Relaxed structures from a DFT study of an N vacancy near the interface of pseudomorphic Al0.25Ga0.75N on GaN(0001)

They can include metastable forms and reference structures, such as a clean host or a free molecule. Learned potentials proposed many of the starting structures, and made any amorphous part.

A periodic cell (Al20Ga140N159, charge -2, net moment 1 μB), relaxed in r2SCAN:
319
Lattice="12.7344 0 0 0 11.0283 0 0 0 25.7721" pbc="T T T"
N 3.18 1.831 0.657
N 6.362 1.833 0.705
N 9.544 1.83 0.657
N 12.729 1.831 0.702
N 1.585 4.588 0.701
N 4.772 4.59 0.704
N 7.95 4.589 0.704
N 11.138 4.589 0.703
N 3.179 7.348 0.704
N 6.362 7.347 0.662
N 9.545 7.349 0.705
N 12.73 7.347 0.657
N 1.589 10.098 0.704
N 4.768 10.101 0.707
N 7.955 10.102 0.708
N 11.136 10.099 0.705
Ga 1.593 0.912 1.332
Ga 4.765 0.915 1.338
Ga 7.958 0.916 1.339
Ga 11.13 0.913 1.333
Ga 3.178 3.663 1.334
Ga 6.361 3.67 1.348
Ga 9.543 3.663 1.332
Ga 12.728 3.669 1.343
Ga 1.581 6.43 1.335
Ga 4.774 6.431 1.339
Ga 7.948 6.431 1.338
Ga 11.143 6.433 1.334
Ga 6.361 9.178 1.342
Ga 12.73 9.176 1.34
Ga 3.178 9.182 1.354
Ga 9.546 9.184 1.352
N 1.589 0.904 3.277
N 4.766 0.908 3.286
N 7.951 0.91 3.289
N 11.128 0.903 3.28
N 3.176 3.663 3.28
N 6.357 3.665 3.292
N 9.537 3.662 3.279
N 12.722 3.663 3.285
N 1.582 6.424 3.282
N 4.768 6.428 3.288
N 7.949 6.426 3.288
N 11.138 6.431 3.281
N 3.176 9.177 3.3
N 6.359 9.18 3.292
N 9.542 9.181 3.297
N 12.728 9.175 3.29
Ga 3.174 1.826 3.935
Ga 6.356 1.827 3.938
Ga 9.543 1.827 3.936
Ga 12.727 1.817 3.918
Ga 1.583 4.585 3.927
Ga 4.764 4.587 3.934
Ga 7.949 4.586 3.934
Ga 11.127 4.59 3.918
Ga 3.171 7.337 3.948
Ga 6.358 7.343 3.943
Ga 9.544 7.341 3.938
Ga 12.732 7.338 3.948
Ga 1.583 10.098 3.943
Ga 4.766 10.1 3.944
Ga 7.95 10.1 3.94
Ga 11.138 10.096 3.94
N 3.171 1.822 5.873
N 6.353 1.825 5.885
N 9.542 1.823 5.88
N 12.724 1.802 5.853
N 1.575 4.573 5.861
N 4.763 4.588 5.874
N 7.943 4.586 5.878
N 11.113 4.593 5.852
N 0.002 7.33 5.893
N 3.164 7.33 5.895
N 6.358 7.345 5.889
N 9.541 7.342 5.885
N 1.583 10.092 5.889
N 4.763 10.098 5.892
N 7.95 10.099 5.888
N 11.138 10.087 5.888
Ga 1.582 0.907 6.534
Ga 4.755 0.913 6.544
Ga 7.947 0.911 6.533
Ga 11.137 0.902 6.531
Ga 12.704 3.65 6.482
Ga 3.164 3.665 6.531
Ga 6.349 3.667 6.531
Ga 9.538 3.666 6.523
Ga 4.762 6.422 6.538
Ga 7.95 6.422 6.535
Ga 11.138 6.42 6.532
Ga 3.17 9.169 6.545
Ga 6.355 9.183 6.539
Ga 9.543 9.178 6.537
Ga 12.732 9.165 6.548
Ga 1.582 6.384 6.575
N 12.638 3.616 8.375
N 1.584 0.912 8.479
N 4.755 0.915 8.492
N 7.944 0.91 8.48
N 11.124 0.885 8.476
N 3.177 3.667 8.45
N 6.354 3.669 8.474
N 9.516 3.661 8.463
N 1.587 6.355 8.52
N 4.771 6.432 8.478
N 7.953 6.427 8.483
N 11.141 6.427 8.475
N 0.003 9.159 8.495
N 3.173 9.17 8.491
N 6.357 9.189 8.486
N 9.542 9.177 8.486
Ga 6.351 1.835 9.125
Ga 9.544 1.827 9.115
Ga 12.714 1.833 9.116
Ga 4.748 4.589 9.123
Ga 7.943 4.586 9.126
Ga 11.121 4.577 9.098
Ga 6.357 7.347 9.127
Ga 9.555 7.336 9.129
Ga 1.587 10.107 9.134
Ga 4.758 10.107 9.135
Ga 7.952 10.103 9.126
Ga 11.147 10.085 9.133
Ga 3.163 1.87 9.15
Ga 0.026 7.303 9.161
Ga 3.159 7.315 9.152
Ga 1.496 4.456 9.286
N 11.069 4.612 11.04
N 6.37 1.843 11.079
N 9.547 1.829 11.067
N 12.717 1.851 11.065
N 3.163 1.956 11.1
N 4.864 4.636 11.058
N 7.97 4.601 11.077
N 0.077 7.302 11.105
N 3.206 7.384 11.089
N 6.39 7.381 11.077
N 9.57 7.356 11.081
N 1.597 10.142 11.087
N 7.965 10.117 11.079
N 11.163 10.096 11.085
N 4.775 10.156 11.088
Ga 0.104 3.836 11.504
Ga 7.958 0.924 11.711
Ga 11.158 0.928 11.707
Ga 1.591 0.98 11.703
Ga 4.739 0.987 11.714
Ga 6.381 3.686 11.704
Ga 9.553 3.672 11.707
Ga 3.105 3.97 11.701
Ga 7.973 6.439 11.707
Ga 11.186 6.424 11.703
Ga 4.787 6.455 11.708
Ga 0.037 9.154 11.712
Ga 3.182 9.204 11.704
Ga 6.363 9.214 11.713
Ga 9.563 9.191 11.702
Ga 1.716 6.193 11.814
N 0.025 3.691 13.599
N 1.63 0.949 13.677
N 7.995 0.946 13.678
N 11.114 0.946 13.674
N 4.753 0.952 13.683
N 3.209 3.647 13.727
N 9.56 3.646 13.676
N 6.382 3.687 13.66
N 4.822 6.468 13.685
N 7.939 6.46 13.677
N 11.184 6.462 13.678
N 0.005 9.168 13.683
N 3.195 9.211 13.662
N 6.375 9.168 13.68
N 9.556 9.198 13.656
N 1.576 6.5 13.8
Ga 0.01 1.875 14.249
Ga 11.179 4.593 14.25
Al 9.56 1.848 14.269
Al 3.189 1.858 14.268
Ga 6.371 1.852 14.285
Ga 1.603 4.609 14.275
Ga 4.782 4.607 14.288
Ga 7.973 4.603 14.282
Al 0.008 7.37 14.289
Ga 3.201 7.376 14.306
Al 6.378 7.362 14.272
Ga 9.566 7.355 14.279
Ga 1.598 10.126 14.28
Ga 4.782 10.128 14.282
Ga 7.967 10.119 14.284
Ga 11.153 10.123 14.277
N 3.19 1.839 16.18
N 9.555 1.846 16.171
N 0.005 1.883 16.237
N 7.937 4.586 16.25
N 11.182 4.584 16.236
N 6.379 7.363 16.175
N 9.555 7.396 16.248
N 12.726 7.369 16.195
N 7.997 10.1 16.249
N 11.115 10.102 16.247
N 6.374 1.883 16.252
N 1.565 4.582 16.264
N 4.821 4.59 16.261
N 3.204 7.405 16.276
N 1.628 10.099 16.252
N 4.754 10.102 16.252
Ga 1.599 0.933 16.836
Ga 4.774 0.932 16.843
Ga 7.971 0.931 16.841
Ga 11.146 0.933 16.833
Al 0.007 3.683 16.832
Ga 3.189 3.678 16.831
Al 6.375 3.686 16.841
Ga 9.563 3.679 16.833
Ga 1.592 6.446 16.826
Ga 4.793 6.446 16.85
Ga 7.961 6.445 16.841
Ga 11.151 6.439 16.84
Ga 0.003 9.196 16.846
Al 3.191 9.204 16.846
Ga 6.373 9.192 16.842
Al 9.558 9.198 16.837
N 0 3.68 18.735
N 6.374 3.68 18.739
N 3.187 9.201 18.744
N 9.554 9.195 18.736
N 1.627 0.945 18.806
N 4.748 0.944 18.81
N 7.996 0.943 18.807
N 11.112 0.944 18.802
N 3.189 3.643 18.806
N 9.555 3.642 18.802
N 1.562 6.46 18.804
N 4.816 6.458 18.816
N 7.93 6.457 18.808
N 11.176 6.455 18.808
N 0.002 9.161 18.811
N 6.371 9.157 18.808
Ga 0.002 1.85 19.4
Al 3.186 1.844 19.4
Ga 6.371 1.849 19.403
Al 9.555 1.843 19.4
Ga 1.59 4.598 19.393
Ga 4.784 4.596 19.401
Ga 7.959 4.596 19.402
Ga 11.151 4.595 19.401
Al 0.004 7.356 19.398
Ga 3.186 7.364 19.399
Al 6.372 7.357 19.406
Ga 9.555 7.363 19.403
Ga 1.599 10.115 19.404
Ga 4.774 10.112 19.405
Ga 7.968 10.111 19.402
Ga 11.14 10.113 19.402
N 3.185 1.839 21.294
N 9.552 1.84 21.293
N 0 7.354 21.293
N 6.37 7.355 21.298
N 0 1.877 21.364
N 6.369 1.878 21.366
N 1.559 4.577 21.361
N 4.81 4.577 21.366
N 7.927 4.578 21.365
N 11.176 4.577 21.365
N 3.185 7.392 21.364
N 9.551 7.392 21.366
N 1.625 10.092 21.367
N 4.744 10.092 21.368
N 7.993 10.092 21.366
N 11.109 10.092 21.365
Ga 1.598 0.924 21.965
Ga 4.769 0.924 21.966
Ga 7.966 0.924 21.965
Ga 11.137 0.924 21.965
Al 0.001 3.677 21.964
Ga 3.183 3.671 21.962
Al 6.368 3.677 21.967
Ga 9.551 3.67 21.965
Ga 1.586 6.437 21.961
Ga 4.782 6.438 21.964
Ga 7.954 6.438 21.967
Ga 11.15 6.438 21.964
Ga 0 9.184 21.963
Al 3.184 9.191 21.966
Ga 6.368 9.185 21.968
Al 9.551 9.191 21.968
N 1.625 0.936 23.923
N 4.739 0.936 23.923
N 7.991 0.936 23.923
N 11.105 0.936 23.922
N 3.181 3.633 23.921
N 9.548 3.633 23.922
N 6.365 3.674 23.86
N 12.732 3.674 23.858
N 1.555 6.451 23.92
N 4.809 6.452 23.923
N 7.921 6.451 23.924
N 11.175 6.452 23.922
N 6.365 9.148 23.925
N 12.732 9.147 23.921
N 3.182 9.188 23.86
N 9.548 9.188 23.86
Al 3.182 1.835 24.534
Ga 6.365 1.84 24.528
Al 9.548 1.834 24.535
Ga 12.732 1.839 24.525
Ga 1.586 4.591 24.525
Ga 4.777 4.591 24.527
Ga 7.952 4.59 24.527
Ga 11.144 4.591 24.526
Al 6.364 7.35 24.538
Al 12.732 7.35 24.534
Ga 3.181 7.354 24.527
Ga 9.548 7.354 24.528
Ga 1.593 10.103 24.527
Ga 4.769 10.104 24.53
Ga 7.96 10.104 24.53
Ga 11.137 10.103 24.527

A periodic cell (Al20Ga140N159, charge -1), relaxed in r2SCAN:
319
Lattice="12.7344 0 0 0 11.0283 0 0 0 25.7721" pbc="T T T"
N 0.006 1.835 0.708
N 3.191 1.83 0.662
N 6.376 1.832 0.706
N 9.56 1.833 0.666
N 1.598 4.589 0.708
N 4.786 4.589 0.707
N 7.969 4.589 0.709
N 11.153 4.59 0.71
N 0.006 7.346 0.666
N 3.189 7.349 0.706
N 6.376 7.347 0.663
N 9.56 7.349 0.713
N 1.599 10.1 0.71
N 4.78 10.099 0.707
N 7.969 10.102 0.711
N 11.149 10.103 0.713
Ga 1.601 0.914 1.335
Ga 4.78 0.912 1.332
Ga 7.974 0.916 1.339
Ga 11.146 0.917 1.343
Ga 0.008 3.67 1.35
Ga 3.192 3.663 1.333
Ga 6.379 3.669 1.343
Ga 9.562 3.665 1.341
Ga 1.594 6.43 1.338
Ga 4.787 6.433 1.334
Ga 7.962 6.431 1.339
Ga 11.157 6.43 1.345
Ga 0.007 9.176 1.344
Ga 6.375 9.178 1.339
Ga 3.19 9.182 1.351
Ga 9.559 9.185 1.354
N 1.6 0.905 3.286
N 4.792 0.902 3.282
N 7.979 0.91 3.292
N 11.157 0.912 3.296
N 0.016 3.666 3.296
N 3.201 3.661 3.285
N 6.39 3.664 3.289
N 9.572 3.665 3.295
N 1.602 6.423 3.289
N 4.788 6.431 3.284
N 7.972 6.426 3.292
N 11.16 6.424 3.3
N 0.012 9.174 3.299
N 3.193 9.177 3.3
N 6.381 9.178 3.291
N 9.566 9.182 3.303
Ga 0.016 1.832 3.943
Ga 3.198 1.815 3.918
Ga 6.383 1.825 3.928
Ga 9.569 1.829 3.943
Ga 1.609 4.585 3.93
Ga 4.799 4.59 3.913
Ga 7.98 4.586 3.933
Ga 11.164 4.585 3.946
Ga 3.191 7.337 3.942
Ga 6.38 7.342 3.938
Ga 9.566 7.342 3.94
Ga 1.603 10.098 3.94
Ga 4.787 10.093 3.935
Ga 7.972 10.1 3.937
Ga 11.159 10.102 3.943
Ga 0.018 7.338 3.952
N 0.022 1.838 5.895
N 3.204 1.796 5.855
N 6.387 1.821 5.877
N 9.575 1.827 5.893
N 1.627 4.574 5.873
N 4.819 4.592 5.852
N 7.991 4.585 5.882
N 11.179 4.582 5.899
N 0.027 7.33 5.904
N 3.188 7.328 5.895
N 6.384 7.339 5.887
N 9.569 7.344 5.891
N 1.607 10.092 5.891
N 4.787 10.081 5.885
N 7.975 10.098 5.888
N 11.163 10.103 5.896
Ga 1.607 0.905 6.53
Ga 4.796 0.893 6.517
Ga 7.98 0.909 6.529
Ga 11.172 0.917 6.545
Ga 3.234 3.643 6.463
Ga 6.396 3.662 6.516
Ga 9.582 3.668 6.534
Ga 4.787 6.419 6.527
Ga 7.976 6.421 6.53
Ga 11.16 6.422 6.54
Ga 0.017 9.173 6.539
Ga 3.192 9.164 6.543
Ga 6.383 9.175 6.531
Ga 9.57 9.184 6.535
Ga 0.048 3.676 6.566
Ga 1.611 6.388 6.57
N 3.314 3.594 8.359
N 1.602 0.907 8.478
N 4.814 0.868 8.464
N 7.986 0.908 8.479
N 11.179 0.929 8.498
N 0.074 3.698 8.524
N 6.421 3.655 8.464
N 9.589 3.672 8.48
N 1.6 6.351 8.529
N 4.778 6.421 8.476
N 7.97 6.425 8.481
N 11.148 6.43 8.484
N 0.012 9.172 8.485
N 3.183 9.151 8.5
N 6.383 9.17 8.48
N 9.568 9.192 8.489
Ga 3.224 1.798 9.083
Ga 6.385 1.819 9.11
Ga 9.574 1.837 9.123
Ga 4.821 4.572 9.084
Ga 7.993 4.585 9.122
Ga 11.183 4.595 9.136
Ga 0.016 7.327 9.137
Ga 6.368 7.333 9.12
Ga 9.559 7.35 9.126
Ga 1.596 10.101 9.129
Ga 4.782 10.071 9.125
Ga 7.967 10.102 9.122
Ga 11.165 10.115 9.132
Ga 0.036 1.871 9.163
Ga 1.786 4.472 9.25
Ga 3.162 7.3 9.162
N 3.209 1.786 11.032
N 4.806 4.593 11.036
N 6.366 1.819 11.065
N 9.546 1.853 11.074
N 0.034 1.983 11.117
N 7.946 4.599 11.074
N 11.071 4.636 11.075
N 3.063 7.255 11.116
N 6.328 7.345 11.07
N 9.508 7.382 11.079
N 12.658 7.417 11.072
N 1.57 10.13 11.082
N 4.749 10.064 11.079
N 7.939 10.115 11.076
N 11.138 10.175 11.085
Ga 3.09 3.713 11.438
Ga 4.769 0.893 11.701
Ga 7.961 0.923 11.71
Ga 1.589 0.96 11.702
Ga 11.172 1.002 11.718
Ga 6.354 3.665 11.691
Ga 9.533 3.687 11.718
Ga 4.721 6.414 11.702
Ga 7.926 6.438 11.709
Ga 11.098 6.466 11.715
Ga 3.131 9.137 11.702
Ga 6.35 9.176 11.712
Ga 9.546 9.223 11.702
Ga 12.713 9.222 11.721
Ga 0.054 3.967 11.778
Ga 1.36 6.268 11.792
N 3.12 3.671 13.545
N 6.339 3.681 13.641
N 1.602 0.948 13.668
N 4.727 0.947 13.662
N 7.975 0.947 13.674
N 11.094 0.956 13.68
N 9.521 3.655 13.683
N 12.689 3.684 13.73
N 4.781 6.46 13.666
N 7.903 6.461 13.672
N 11.145 6.471 13.686
N 3.163 9.2 13.65
N 6.349 9.162 13.675
N 9.532 9.206 13.652
N 12.71 9.176 13.686
N 1.53 6.492 13.761
Al 3.158 1.877 14.217
Ga 4.717 4.592 14.228
Ga 6.347 1.846 14.276
Al 9.534 1.853 14.277
Ga 12.717 1.852 14.29
Ga 1.566 4.613 14.286
Ga 7.926 4.604 14.283
Ga 11.107 4.615 14.31
Ga 3.16 7.365 14.29
Al 6.339 7.356 14.268
Ga 9.524 7.367 14.288
Al 12.702 7.379 14.303
Ga 1.576 10.125 14.283
Ga 4.752 10.121 14.276
Ga 7.939 10.119 14.285
Ga 11.122 10.131 14.287
N 3.168 1.861 16.134
N 9.533 1.849 16.175
N 6.351 1.882 16.238
N 4.779 4.581 16.212
N 7.904 4.588 16.245
N 6.347 7.36 16.167
N 9.526 7.401 16.25
N 12.704 7.372 16.197
N 1.608 10.104 16.247
N 4.726 10.104 16.24
N 7.971 10.102 16.246
N 12.718 1.878 16.258
N 1.548 4.586 16.257
N 11.145 4.594 16.269
N 3.172 7.402 16.256
N 11.091 10.105 16.25
Ga 1.589 0.938 16.834
Ga 4.746 0.938 16.826
Ga 7.946 0.933 16.843
Ga 11.121 0.934 16.85
Ga 3.166 3.68 16.839
Al 6.34 3.687 16.826
Al 12.717 3.686 16.837
Ga 1.569 6.449 16.838
Ga 4.761 6.437 16.833
Ga 7.931 6.447 16.844
Al 3.169 9.201 16.841
Ga 6.347 9.192 16.84
Al 9.532 9.202 16.844
Ga 9.526 3.68 16.851
Ga 11.123 6.452 16.859
Ga 12.717 9.203 16.852
N 6.351 3.684 18.725
N 12.72 3.684 18.736
N 3.172 9.199 18.737
N 9.537 9.198 18.739
N 1.617 0.948 18.801
N 4.728 0.947 18.794
N 7.978 0.945 18.805
N 11.096 0.946 18.811
N 3.173 3.643 18.803
N 9.534 3.644 18.811
N 1.546 6.46 18.805
N 4.797 6.455 18.799
N 7.912 6.459 18.805
N 11.159 6.462 18.818
N 6.354 9.158 18.802
N 12.722 9.164 18.812
Al 3.174 1.845 19.404
Al 9.537 1.844 19.408
Ga 6.353 1.852 19.399
Ga 12.725 1.852 19.402
Ga 1.574 4.599 19.401
Ga 4.768 4.597 19.404
Ga 7.937 4.598 19.404
Ga 11.135 4.598 19.407
Ga 3.172 7.364 19.4
Al 6.353 7.357 19.402
Ga 9.536 7.366 19.411
Al 12.723 7.361 19.406
Ga 1.588 10.116 19.405
Ga 4.758 10.115 19.401
Ga 7.951 10.113 19.406
Ga 11.124 10.114 19.41
N 3.178 1.841 21.295
N 9.544 1.841 21.298
N 6.36 7.355 21.294
N 12.728 7.356 21.298
N 6.361 1.879 21.362
N 12.729 1.878 21.365
N 1.553 4.579 21.364
N 4.803 4.579 21.365
N 7.918 4.579 21.366
N 11.169 4.579 21.368
N 3.178 7.393 21.363
N 9.543 7.394 21.37
N 1.619 10.094 21.367
N 4.737 10.094 21.363
N 7.986 10.093 21.366
N 11.102 10.093 21.37
Ga 1.593 0.925 21.968
Ga 4.764 0.925 21.967
Ga 7.959 0.925 21.968
Ga 11.131 0.925 21.969
Ga 3.178 3.671 21.967
Al 6.361 3.678 21.969
Ga 9.544 3.671 21.969
Al 12.729 3.678 21.968
Ga 1.58 6.439 21.966
Ga 4.776 6.439 21.967
Ga 7.946 6.439 21.969
Ga 11.143 6.44 21.969
Al 3.179 9.193 21.967
Ga 6.361 9.185 21.967
Al 9.545 9.193 21.973
Ga 12.729 9.186 21.97
N 1.627 0.937 23.926
N 4.742 0.937 23.925
N 7.995 0.938 23.926
N 11.108 0.937 23.927
N 3.184 3.634 23.925
N 9.552 3.634 23.926
N 0 3.675 23.862
N 6.368 3.674 23.862
N 1.557 6.452 23.925
N 4.811 6.452 23.924
N 7.925 6.452 23.927
N 11.178 6.452 23.927
N 0 9.148 23.927
N 6.368 9.148 23.925
N 3.184 9.189 23.86
N 9.551 9.189 23.866
Ga 0.001 1.841 24.53
Al 3.185 1.835 24.537
Ga 6.369 1.84 24.528
Al 9.553 1.836 24.54
Ga 1.589 4.591 24.529
Ga 4.781 4.591 24.528
Ga 7.958 4.591 24.53
Ga 11.148 4.592 24.531
Al 0.001 7.35 24.54
Ga 3.184 7.355 24.528
Al 6.369 7.35 24.538
Ga 9.553 7.355 24.533
Ga 1.596 10.104 24.53
Ga 4.772 10.103 24.528
Ga 7.964 10.105 24.531
Ga 11.14 10.105 24.533

A periodic cell (Al20Ga140N159, net moment 1 μB), relaxed in r2SCAN:
319
Lattice="12.7344 0 0 0 11.0283 0 0 0 25.7721" pbc="T T T"
N 3.182 1.843 0.667
N 6.366 1.845 0.714
N 9.549 1.843 0.669
N 12.733 1.845 0.712
N 1.589 4.599 0.712
N 4.776 4.598 0.712
N 7.956 4.598 0.714
N 11.142 4.598 0.712
N 3.183 7.359 0.712
N 6.367 7.357 0.667
N 9.549 7.359 0.712
N 12.732 7.357 0.666
N 1.592 10.115 0.711
N 4.774 10.115 0.712
N 7.959 10.114 0.713
N 11.138 10.115 0.712
Ga 1.595 0.929 1.339
Ga 4.769 0.928 1.339
Ga 7.963 0.927 1.339
Ga 11.136 0.928 1.339
Ga 3.183 3.675 1.337
Ga 9.549 3.676 1.34
Ga 12.732 3.681 1.349
Ga 1.585 6.442 1.335
Ga 4.78 6.44 1.336
Ga 7.952 6.441 1.339
Ga 11.145 6.44 1.336
Ga 3.183 9.197 1.345
Ga 6.366 9.189 1.337
Ga 9.549 9.195 1.349
Ga 12.732 9.191 1.334
Ga 6.366 3.682 1.352
N 1.592 0.933 3.296
N 4.771 0.932 3.297
N 7.959 0.929 3.296
N 11.139 0.932 3.296
N 3.182 3.684 3.293
N 6.365 3.686 3.305
N 9.549 3.683 3.298
N 12.732 3.686 3.3
N 1.588 6.446 3.291
N 4.778 6.44 3.291
N 7.955 6.441 3.295
N 11.14 6.44 3.291
N 3.183 9.203 3.296
N 6.365 9.197 3.294
N 9.549 9.199 3.301
N 12.731 9.201 3.288
Ga 6.366 1.847 3.936
Ga 9.549 1.848 3.939
Ga 3.182 1.851 3.94
Ga 12.733 1.85 3.937
Ga 1.591 4.606 3.927
Ga 4.771 4.603 3.936
Ga 7.958 4.604 3.937
Ga 11.142 4.603 3.936
Ga 3.187 7.364 3.92
Ga 6.366 7.361 3.935
Ga 9.548 7.36 3.931
Ga 12.727 7.365 3.923
Ga 1.589 10.121 3.926
Ga 4.776 10.121 3.93
Ga 7.956 10.118 3.933
Ga 11.14 10.121 3.93
N 0 1.859 5.896
N 3.18 1.86 5.898
N 6.366 1.851 5.892
N 9.548 1.852 5.893
N 1.59 4.616 5.881
N 4.767 4.603 5.895
N 7.957 4.604 5.895
N 11.146 4.603 5.895
N 3.193 7.371 5.871
N 6.366 7.362 5.889
N 9.548 7.362 5.887
N 12.721 7.372 5.872
N 1.59 10.124 5.881
N 4.777 10.126 5.885
N 7.957 10.12 5.888
N 11.138 10.126 5.885
Ga 1.589 0.931 6.525
Ga 4.773 0.934 6.526
Ga 7.957 0.93 6.527
Ga 11.141 0.934 6.526
Ga 0.011 3.698 6.539
Ga 3.168 3.699 6.541
Ga 6.361 3.688 6.534
Ga 9.552 3.689 6.534
Ga 4.774 6.443 6.523
Ga 7.957 6.443 6.527
Ga 11.139 6.443 6.522
Ga 1.59 6.465 6.484
Ga 3.184 9.207 6.516
Ga 6.365 9.201 6.524
Ga 9.549 9.201 6.524
Ga 12.73 9.208 6.516
N 1.589 6.514 8.418
N 1.59 0.929 8.476
N 4.77 0.938 8.48
N 7.957 0.928 8.483
N 11.144 0.938 8.48
N 0.03 3.707 8.512
N 3.147 3.708 8.512
N 6.355 3.689 8.495
N 9.558 3.689 8.492
N 4.773 6.437 8.477
N 7.957 6.439 8.481
N 11.14 6.438 8.477
N 3.188 9.215 8.471
N 6.364 9.198 8.479
N 9.55 9.198 8.481
N 12.726 9.216 8.468
Ga 6.364 1.846 9.121
Ga 9.55 1.847 9.118
Ga 0.007 1.851 9.119
Ga 3.173 1.853 9.117
Ga 4.753 4.603 9.137
Ga 7.958 4.602 9.123
Ga 11.158 4.603 9.136
Ga 3.191 7.378 9.095
Ga 6.364 7.356 9.114
Ga 9.55 7.355 9.116
Ga 12.722 7.38 9.092
Ga 1.589 10.12 9.11
Ga 4.776 10.126 9.116
Ga 7.956 10.115 9.117
Ga 11.14 10.126 9.115
Ga 1.588 4.717 9.165
N 12.721 7.354 11.045
N 0.001 1.802 11.069
N 3.182 1.803 11.064
N 6.364 1.83 11.076
N 9.551 1.832 11.07
N 4.693 4.566 11.096
N 7.96 4.582 11.08
N 11.217 4.567 11.094
N 6.361 7.333 11.067
N 9.553 7.331 11.072
N 3.192 7.35 11.05
N 1.588 10.093 11.065
N 4.779 10.102 11.072
N 7.955 10.102 11.074
N 11.141 10.102 11.071
Ga 1.587 6.375 11.58
Ga 1.593 0.894 11.713
Ga 4.777 0.909 11.716
Ga 7.959 0.915 11.713
Ga 11.136 0.91 11.715
Ga 0.129 3.628 11.739
Ga 6.339 3.668 11.705
Ga 9.577 3.666 11.715
Ga 4.763 6.414 11.709
Ga 7.955 6.422 11.713
Ga 11.154 6.415 11.707
Ga 0 9.181 11.707
Ga 3.181 9.182 11.697
Ga 6.365 9.174 11.709
Ga 9.55 9.176 11.698
Ga 3.055 3.623 11.754
N 6.365 3.664 13.649
N 1.559 6.406 13.591
N 3.181 9.172 13.642
N 9.549 9.177 13.645
N 1.623 0.918 13.674
N 4.744 0.92 13.675
N 7.989 0.926 13.672
N 11.111 0.921 13.674
N 3.189 3.619 13.712
N 9.551 3.628 13.672
N 12.728 3.656 13.684
N 4.806 6.437 13.667
N 7.927 6.439 13.671
N 11.17 6.436 13.665
N 0.001 9.136 13.665
N 6.367 9.141 13.669
Al 0.007 7.326 14.244
Ga 0 1.814 14.3
Al 3.184 1.813 14.29
Ga 6.365 1.826 14.29
Al 9.551 1.826 14.277
Ga 1.591 4.577 14.297
Ga 4.778 4.583 14.292
Ga 7.958 4.582 14.285
Ga 11.138 4.584 14.29
Ga 3.172 7.325 14.258
Al 6.365 7.34 14.273
Ga 9.551 7.34 14.285
Ga 1.591 10.09 14.287
Ga 4.774 10.09 14.287
Ga 7.958 10.097 14.286
Ga 11.142 10.091 14.286
N 0.007 7.335 16.146
N 3.183 1.821 16.179
N 9.551 1.827 16.17
N 6.366 1.863 16.246
N 4.808 4.567 16.248
N 7.928 4.565 16.242
N 11.171 4.567 16.247
N 6.366 7.341 16.167
N 3.177 7.372 16.223
N 9.552 7.377 16.241
N 1.622 10.077 16.242
N 4.744 10.077 16.242
N 7.99 10.08 16.242
N 11.112 10.077 16.242
N 0 1.858 16.253
N 1.561 4.568 16.25
Ga 7.965 0.912 16.849
Ga 3.184 3.657 16.849
Al 6.367 3.666 16.846
Ga 9.55 3.659 16.85
Al 12.733 3.665 16.844
Ga 1.586 6.425 16.849
Ga 4.778 6.427 16.843
Ga 7.953 6.425 16.846
Ga 11.152 6.427 16.842
Ga 0 9.165 16.84
Al 3.182 9.174 16.837
Ga 6.367 9.171 16.847
Al 9.55 9.178 16.843
Ga 1.597 0.906 16.855
Ga 4.77 0.908 16.852
Ga 11.135 0.908 16.851
N -0.001 3.667 18.736
N 6.367 3.668 18.737
N 3.183 9.179 18.73
N 9.55 9.182 18.734
N 1.624 0.928 18.809
N 4.742 0.928 18.807
N 7.991 0.93 18.805
N 11.108 0.929 18.807
N 3.183 3.629 18.806
N 9.55 3.63 18.806
N 1.558 6.445 18.804
N 4.806 6.446 18.801
N 7.925 6.444 18.803
N 11.177 6.446 18.801
N -0.001 9.141 18.799
N 6.367 9.144 18.804
Ga -0.001 1.836 19.411
Al 3.183 1.83 19.41
Ga 6.367 1.837 19.411
Al 9.55 1.83 19.41
Ga 1.585 4.584 19.409
Ga 4.78 4.585 19.409
Ga 7.953 4.585 19.41
Ga 11.148 4.585 19.408
Al -0.001 7.344 19.409
Al 6.366 7.345 19.407
Ga 3.183 7.351 19.41
Ga 9.551 7.351 19.407
Ga 1.597 10.095 19.408
Ga 4.768 10.096 19.409
Ga 7.964 10.098 19.41
Ga 11.137 10.096 19.408
N 3.183 1.834 21.298
N 9.55 1.834 21.299
N -0.001 7.348 21.297
N 6.366 7.348 21.296
N -0.001 1.872 21.368
N 6.367 1.872 21.369
N 1.558 4.572 21.367
N 4.808 4.573 21.367
N 7.925 4.572 21.368
N 11.174 4.573 21.367
N 3.183 7.386 21.367
N 9.55 7.386 21.366
N 1.624 10.085 21.366
N 4.741 10.085 21.367
N 7.991 10.086 21.367
N 11.109 10.086 21.367
Ga 1.597 0.919 21.971
Ga 4.768 0.919 21.972
Ga 7.965 0.919 21.973
Ga 11.135 0.919 21.972
Al -0.001 3.673 21.972
Ga 3.183 3.665 21.971
Al 6.366 3.673 21.973
Ga 9.55 3.665 21.972
Ga 1.584 6.433 21.972
Ga 4.781 6.433 21.972
Ga 7.952 6.434 21.971
Ga 11.148 6.434 21.972
Ga -0.001 9.179 21.972
Al 3.183 9.187 21.973
Ga 6.366 9.179 21.971
Al 9.55 9.187 21.972
N 1.626 0.94 23.928
N 4.74 0.94 23.929
N 7.993 0.94 23.93
N 11.106 0.94 23.929
N 3.182 3.636 23.928
N 9.549 3.636 23.929
N 6.366 3.676 23.866
N 12.733 3.677 23.865
N 1.556 6.454 23.928
N 4.809 6.454 23.928
N 7.923 6.453 23.928
N 11.176 6.454 23.928
N 3.183 9.191 23.866
N 6.366 9.15 23.928
N 9.549 9.191 23.865
N 12.733 9.151 23.929
Ga -0.001 1.843 24.531
Al 3.183 1.839 24.54
Ga 6.366 1.843 24.533
Al 9.55 1.839 24.542
Ga 1.587 4.594 24.531
Ga 4.778 4.593 24.531
Ga 7.954 4.594 24.533
Ga 11.145 4.593 24.531
Ga 3.183 7.357 24.531
Al 6.367 7.353 24.54
Ga 9.549 7.357 24.531
Al 12.733 7.353 24.54
Ga 1.594 10.109 24.531
Ga 4.771 10.108 24.532
Ga 7.962 10.108 24.532
Ga 11.137 10.108 24.531
